Relaxed structures: Fddd Sc2S3(001) on Pnma GeS(001)

2 cells of Sc2S3(001) on 2 of GeS(001), with [100] along [010]; the film is strained by +1.3% and −2.5% in the plane and +0.7% along its normal. The learned potential PET-MAD placed the film on the substrate, for up to three pairs of terminations. DFT then relaxed up to 6 Å on each side of the interface, with the rest of the substrate held and the rest of the film rigid, and the same atoms of each slab alone.

The strained slab of Fddd Sc2S3(001) alone (48 S and 32 Sc atoms), relaxed in r2SCAN+rVV10:
80
Lattice="7.2042 0 0 0 10.5188 0 0 0 33.6" pbc="T T F"
S 0.92 4.002 6.647
S 4.499 4.404 6.646
S 4.521 9.262 6.648
S 0.899 9.663 6.647
Sc 0.912 1.574 6.931
Sc 4.512 6.834 6.932
Sc 2.712 4.204 8.434
Sc 6.312 4.202 8.415
Sc 2.711 9.464 8.418
Sc 6.315 9.462 8.432
S 2.74 1.584 8.539
S 6.286 1.56 8.537
S 2.683 6.82 8.539
S 6.342 6.843 8.539
S 0.886 4.125 10.284
S 4.538 4.284 10.284
S 4.489 9.385 10.285
S 0.936 9.543 10.285
Sc 0.911 1.574 10.379
Sc 4.513 6.833 10.379
S 2.677 1.511 12.218
S 6.35 1.638 12.219
Sc 6.316 4.203 12.179
S 6.279 6.771 12.218
S 2.748 6.897 12.219
Sc 2.714 9.462 12.179
Sc 4.513 1.574 13.985
S 0.886 4.204 14.023
S 4.543 4.202 14.023
Sc 0.911 6.833 13.985
S 0.941 9.461 14.023
S 4.488 9.463 14.023
Sc 0.911 1.573 14.062
Sc 4.513 6.833 14.062
S 2.749 1.511 15.83
S 6.274 1.64 15.828
S 6.351 6.771 15.83
S 2.672 6.899 15.828
Sc 6.316 4.206 15.867
Sc 2.714 9.465 15.867
Sc 4.515 1.574 17.732
Sc 0.913 6.833 17.732
S 4.553 4.139 17.771
S 0.871 4.27 17.771
S 0.951 9.399 17.771
S 4.473 9.529 17.771
Sc 2.712 4.201 19.535
Sc 6.314 9.461 19.535
S 2.742 1.572 19.577
S 6.29 1.573 19.575
Sc 6.314 4.203 19.616
S 2.688 6.833 19.575
S 6.344 6.832 19.577
Sc 2.712 9.463 19.616
Sc 4.516 1.573 21.418
S 4.476 4.141 21.38
S 0.946 4.267 21.382
Sc 0.914 6.833 21.418
S 0.874 9.4 21.38
S 4.548 9.526 21.382
Sc 2.712 4.202 23.221
Sc 6.314 9.462 23.221
S 6.291 1.496 23.313
S 2.736 1.653 23.314
S 2.689 6.755 23.313
S 6.338 6.912 23.314
S 0.881 4.189 25.063
S 4.54 4.213 25.061
S 4.484 9.448 25.063
S 0.938 9.473 25.061
Sc 0.909 1.574 25.165
Sc 4.51 1.573 25.183
Sc 0.908 6.832 25.183
Sc 4.511 6.833 25.165
Sc 2.712 4.203 26.668
Sc 6.314 9.463 26.668
S 6.321 1.372 26.954
S 2.701 1.775 26.953
S 2.719 6.631 26.954
S 6.303 7.034 26.953
